Ca2FeRu3Si2P2 (Ima2)

This crystal was modelled from CaFe2SiP (I4mm; itself a constructed crystal) by replacing 75% of the Fe by Ru in an ordered pattern, then rearranging the Ru and Fe atoms into a pattern of space group Ima2.

We optimised the atoms and lattice with plane-wave r2SCAN in VASP, keeping the symmetry. For comparison we relaxed it with PBEsol (VASP) and the machine-learned potential PET-OMat-S.

Computing times, on virtual CPUs of a shared Intel Xeon server
Method | k-points | One run
r2SCAN (VASP) | 6×4×4 | not given
r2SCAN (GPAW) | 6×4×4 | 15 min on 8 CPUs
PBEsol (VASP) | 6×4×4 | not given
mBEEF (VASP) | 6×4×4 | not given
PET-OMat-S | n/a | under 1 s on 1 CPU
PBEsol+DMFT (w2dynamics) | 6×6×6 | not given
One run is the wall time to compute the 20-atom cell from scratch, at fixed geometry with those k-points, plus any analysis of its bands, orbitals and charges, which differs between methods. DMFT's k-points and times are for primitive cells, which can have fewer atoms, and one run covers its bands and all the iterations of its loop.

The properties listed below are for a state with no moment on Fe. The formation energy's elemental references include orthorhombic P. The density of states is a broadened average over interpolated bands, and can be 20% or more from the value at the Fermi level itself. The k-mesh alone can make changes of about 3% in the density of states, so its trend here is hardly resolved.

data_Ca2FeRu3Si2P2
_symmetry_space_group_name_H-M 'Ima2'
_symmetry_Int_Tables_number 46
_cell_length_a 5.751
_cell_length_b 11.465
_cell_length_c 9.668
_cell_angle_alpha 90
_cell_angle_beta 90
_cell_angle_gamma 90
loop_
_atom_site_label
_atom_site_fract_x
_atom_site_fract_y
_atom_site_fract_z
Si1 0.25 0.3737 0.3775
Si2 0.75 0.1179 0.381
P1 0.75 0.127 0.1119
P2 0.25 0.3844 0.1072
Ca1 0.25 0.6243 0.2442
Ca2 0.25 0.1247 0.2465
Ru1 0.0005 0.246 0.499
Ru2 0 0 0.9995
Fe1 0 0 0.4988

Property | Method and value
Formation energy (eV/atom) | r2SCAN gives −0.818, PBEsol gives −0.841, PET-OMat-S gives −0.792
Volume per atom (Å³) | r2SCAN gives 15.94, PBEsol gives 15.61, PET-OMat-S gives 16.15
Bulk modulus (GPa) | PET-OMat-S gives 112
Density of states within 0.4 eV of E_F (states/eV per atom) | r2SCAN gives 0.49, PBEsol gives 0.53

It has no band gap in r2SCAN, and the states at the Fermi level are mainly Ru d and Fe d. Dynamical mean-field theory (PBEsol+DMFT in w2dynamics; U = 6.6 eV and J = 0.82 eV on Fe d; U = 4.7 eV and J = 0.62 eV on Ru d; a static U of 2 eV on P p) describes the paramagnet at 600 K. Such results depend on U and J, and some true Mott insulators stay metals. The paramagnet is a Fermi liquid. It has a mass enhancement of 1.2 and no large unscreened d moment.

At 0 K, PET-OMat-S finds no imaginary vibration in a supercell of 40 atoms.